Relaxed structures: Si0.78125Ge0.21875/Si0.5Ge0.5 on Si0.84375Ge0.15625(001)

Each layer is strained to the substrate's lattice, and an alloy is one quasirandom cell.

A superlattice of the two layers (Ge31Si65), relaxed in r2SCAN:
96
Lattice="7.7301 0 0 0 7.7301 0 0 0 33.1798" pbc="T T T"
Si 3.873 0.004 0.665
Si 7.723 0.003 0.694
Ge 3.87 3.862 0.681
Si 7.725 3.862 0.72
Si 1.935 0.029 2.012
Si 5.796 7.724 2.047
Si 1.917 3.837 2.06
Si 5.813 3.872 2.085
Si 1.931 1.917 3.411
Si 5.801 1.923 3.412
Ge 1.933 5.814 3.409
Si 5.799 5.808 3.431
Si 0.003 1.923 4.772
Si 3.864 1.902 4.755
Si 3.883 5.829 4.793
Si 7.714 5.808 4.8
Si 7.728 0.006 6.147
Si 0.023 3.86 6.125
Ge 3.843 3.854 6.137
Si 3.868 0.013 6.159
Si 1.923 0.021 7.501
Si 5.808 0.025 7.506
Si 1.903 3.844 7.528
Ge 5.83 3.842 7.536
Si 1.898 1.922 8.881
Si 5.831 1.898 8.905
Ge 1.924 5.807 8.907
Ge 5.806 5.836 8.932
Si 0.002 1.918 10.282
Ge 3.863 1.898 10.253
Si 0.005 5.809 10.332
Si 3.859 5.827 10.306
Si 7.727 3.852 11.646
Si 0.003 0.011 11.674
Ge 3.868 3.876 11.671
Si 3.862 7.717 11.688
Si 1.928 0.023 13.029
Si 5.803 0.003 13.037
Si 1.901 3.84 13.021
Si 5.83 3.859 13.04
Si 1.926 1.937 14.395
Si 5.804 1.935 14.399
Ge 1.92 5.791 14.404
Si 5.81 5.793 14.389
Si 3.862 1.956 15.738
Si 0.003 1.949 15.759
Si 3.896 5.772 15.754
Si 7.698 5.779 15.785
Ge 3.87 0.002 17.128
Si 3.871 3.861 17.117
Si 7.724 3.859 17.137
Ge 7.725 0.005 17.162
Si 5.786 0.027 18.548
Si 5.789 3.837 18.486
Si 1.941 3.886 18.475
Si 1.944 7.708 18.538
Ge 1.959 1.949 19.885
Si 5.77 1.949 19.887
Si 1.959 5.78 19.874
Ge 5.772 5.781 19.887
Si 3.892 1.963 21.285
Ge 7.699 1.964 21.293
Ge 0.034 5.766 21.289
Si 3.835 5.767 21.28
Ge 0.001 -0.001 22.715
Si 0.001 3.866 22.711
Si 3.864 3.866 22.653
Ge 3.864 7.729 22.652
Ge 1.951 0.032 24.141
Ge 1.948 3.835 24.079
Ge 5.781 3.896 24.077
Ge 5.779 7.698 24.14
Si 1.964 1.954 25.536
Ge 5.767 1.951 25.536
Ge 1.962 5.779 25.536
Si 5.766 5.777 25.536
Ge 0.032 1.968 26.932
Si 3.837 1.965 26.933
Si 3.892 5.766 26.932
Ge 7.699 5.763 26.931
Ge 3.864 0 28.303
Si 3.864 3.866 28.314
Ge 0.001 0 28.354
Si 0.001 3.866 28.37
Si 5.785 0.029 29.72
Si 5.781 3.838 29.689
Si 1.949 3.895 29.695
Si 1.945 7.7 29.725
Ge 1.961 1.936 31.078
Si 5.77 1.938 31.075
Si 1.96 5.793 31.088
Ge 5.769 5.794 31.074
Si 3.894 1.915 32.474
Ge 7.698 1.94 32.485
Ge 0.023 5.79 32.492
Si 3.845 5.816 32.481
